Relaxed structures from a DFT study of SiF4 adsorbed on Si/Ti-terminated Ti5Si3(0001)

They can include metastable forms and reference structures, such as a clean host or a free molecule. Learned potentials proposed many of the starting structures, and made any amorphous part.

A slab (F4Si37Ti54), relaxed in rev-vdW-DF2 with the first 48 atoms held:
95
Lattice="12.894 0 0 -6.447 11.1665 0 0 0 25" pbc="T T F"
Si 6.447 0.807 6
Si 2.525 1.458 6
Si 10.369 1.458 6
Ti 0 1.858 6
Ti 4.838 2.793 6
Ti 8.056 2.793 6
Si 0 4.529 6
Si 3.922 5.18 6
Si 8.972 5.18 6
Ti 6.447 5.58 6
Ti -1.609 6.515 6
Ti 1.609 6.515 6
Si 6.447 8.251 6
Si -2.525 8.902 6
Si 2.525 8.902 6
Ti 0 9.303 6
Ti -4.838 10.237 6
Ti 4.838 10.237 6
Ti 4.298 0 7.276
Ti 8.596 0 7.276
Ti -2.149 3.722 7.276
Ti 2.149 3.722 7.276
Ti -4.298 7.444 7.276
Ti 4.298 7.444 7.276
Ti 1.609 0.929 8.552
Ti 11.285 0.929 8.552
Ti 6.447 1.864 8.552
Si 3.922 2.264 8.552
Si 8.972 2.264 8.552
Si 0 2.915 8.552
Ti 4.838 4.651 8.552
Ti 8.056 4.651 8.552
Ti 0 5.586 8.552
Si -2.525 5.987 8.552
Si 2.525 5.987 8.552
Si 6.447 6.637 8.552
Ti -1.609 8.373 8.552
Ti 1.609 8.373 8.552
Ti 6.447 9.308 8.552
Si -3.922 9.709 8.552
Si 3.922 9.709 8.552
Si 0 10.36 8.552
Ti 4.298 0 9.829
Ti 8.596 0 9.829
Ti -2.149 3.722 9.829
Ti 2.149 3.722 9.829
Ti -4.298 7.444 9.829
Ti 4.298 7.444 9.829
Ti 4.877 2.816 11.028
Ti 6.447 5.535 11.028
Si 6.446 0.77 11.139
Si 2.575 1.49 11.13
Si 10.34 1.475 11.114
Ti 0.007 1.827 11.081
Ti 8.037 2.804 11.056
Si 0 4.501 11.079
Si 3.895 5.196 11.148
Si 9.004 5.199 11.139
Ti -1.574 6.533 11.069
Ti 1.579 6.532 11.083
Si 6.445 8.191 11.13
Si -2.543 8.912 11.068
Si 2.549 8.916 11.079
Ti 0.003 9.263 11.069
Ti 4.869 10.247 11.081
Ti -4.864 10.252 11.094
Ti -2.116 3.735 12.536
Ti 2.112 3.761 12.536
Ti -4.249 7.479 12.522
Ti 4.246 7.457 12.536
Ti -2.154 11.107 12.522
Ti 2.154 11.131 12.536
Ti 1.616 0.93 13.493
Ti 11.302 0.919 13.474
Si 3.9 2.256 13.487
Ti -0.005 5.556 13.476
Si 6.444 6.661 13.487
Ti -1.621 8.38 13.462
Ti 1.633 8.393 13.476
Ti 6.45 9.302 13.493
Ti 6.463 1.921 13.577
Si 9.001 2.248 13.596
Ti 4.849 4.644 13.635
Ti 8.015 4.609 13.576
Si -2.487 6.006 13.643
Si 0.002 10.317 13.643
Si 0.002 2.87 13.7
Si 2.483 6.011 13.69
Si -3.961 9.731 13.724
Si 3.963 9.73 13.7
F 6.092 1.89 15.603
Si 6.735 3.556 15.642
F 7.856 4.945 15.603
F 5.282 4.395 15.833
F 7.207 3.283 17.15

A slab (F4Si37Ti54, net moment 2.4 μB), relaxed in rev-vdW-DF2 with the first 48 atoms held:
95
Lattice="12.894 0 0 -6.447 11.1665 0 0 0 25" pbc="T T F"
Si 6.447 0.807 6
Si 2.525 1.458 6
Si 10.369 1.458 6
Ti 0 1.858 6
Ti 4.838 2.793 6
Ti 8.056 2.793 6
Si 0 4.529 6
Si 3.922 5.18 6
Si 8.972 5.18 6
Ti 6.447 5.58 6
Ti -1.609 6.515 6
Ti 1.609 6.515 6
Si 6.447 8.251 6
Si -2.525 8.902 6
Si 2.525 8.902 6
Ti 0 9.303 6
Ti -4.838 10.237 6
Ti 4.838 10.237 6
Ti 4.298 0 7.276
Ti 8.596 0 7.276
Ti -2.149 3.722 7.276
Ti 2.149 3.722 7.276
Ti -4.298 7.444 7.276
Ti 4.298 7.444 7.276
Ti 1.609 0.929 8.552
Ti 11.285 0.929 8.552
Ti 6.447 1.864 8.552
Si 3.922 2.264 8.552
Si 8.972 2.264 8.552
Si 0 2.915 8.552
Ti 4.838 4.651 8.552
Ti 8.056 4.651 8.552
Ti 0 5.586 8.552
Si -2.525 5.987 8.552
Si 2.525 5.987 8.552
Si 6.447 6.637 8.552
Ti -1.609 8.373 8.552
Ti 1.609 8.373 8.552
Ti 6.447 9.308 8.552
Si -3.922 9.709 8.552
Si 3.922 9.709 8.552
Si 0 10.36 8.552
Ti 4.298 0 9.829
Ti 8.596 0 9.829
Ti -2.149 3.722 9.829
Ti 2.149 3.722 9.829
Ti -4.298 7.444 9.829
Ti 4.298 7.444 9.829
Ti -1.571 6.538 11.029
Ti 1.571 6.537 11.028
Si 6.447 0.773 11.114
Si 2.549 1.472 11.08
Si 10.344 1.472 11.081
Ti 0 1.826 11.084
Ti 4.861 2.815 11.081
Ti 8.032 2.815 11.079
Si 0 4.5 11.145
Si 3.869 5.208 11.13
Si 9.025 5.208 11.13
Ti 6.447 5.551 11.095
Si 6.447 8.232 11.068
Si -2.559 8.921 11.14
Si 2.557 8.92 11.139
Ti 0 9.279 11.057
Ti -4.872 10.261 11.068
Ti 4.87 10.26 11.069
Ti 4.271 0.022 12.536
Ti 8.623 0.02 12.536
Ti 2.131 3.672 12.536
Ti 10.764 3.673 12.536
Ti 4.352 7.469 12.522
Ti 8.541 7.468 12.523
Ti 1.637 0.94 13.476
Ti 11.258 0.939 13.475
Ti 6.448 1.884 13.475
Ti 4.833 4.656 13.493
Ti 8.06 4.655 13.492
Si -2.544 5.972 13.488
Si 2.545 5.972 13.487
Ti 6.447 9.294 13.464
Ti 0 5.606 13.628
Ti -1.557 8.36 13.579
Ti 1.556 8.358 13.579
Si -3.958 9.732 13.641
Si 3.959 9.732 13.644
Si 0 10.391 13.597
Si 3.96 2.289 13.698
Si 8.935 2.288 13.695
Si 0 2.867 13.696
Si 6.447 6.593 13.725
Si 0 7.772 15.643
F -1.764 8.053 15.605
F 1.764 8.051 15.604
F -0.001 6.096 15.839
F 0 8.322 17.149
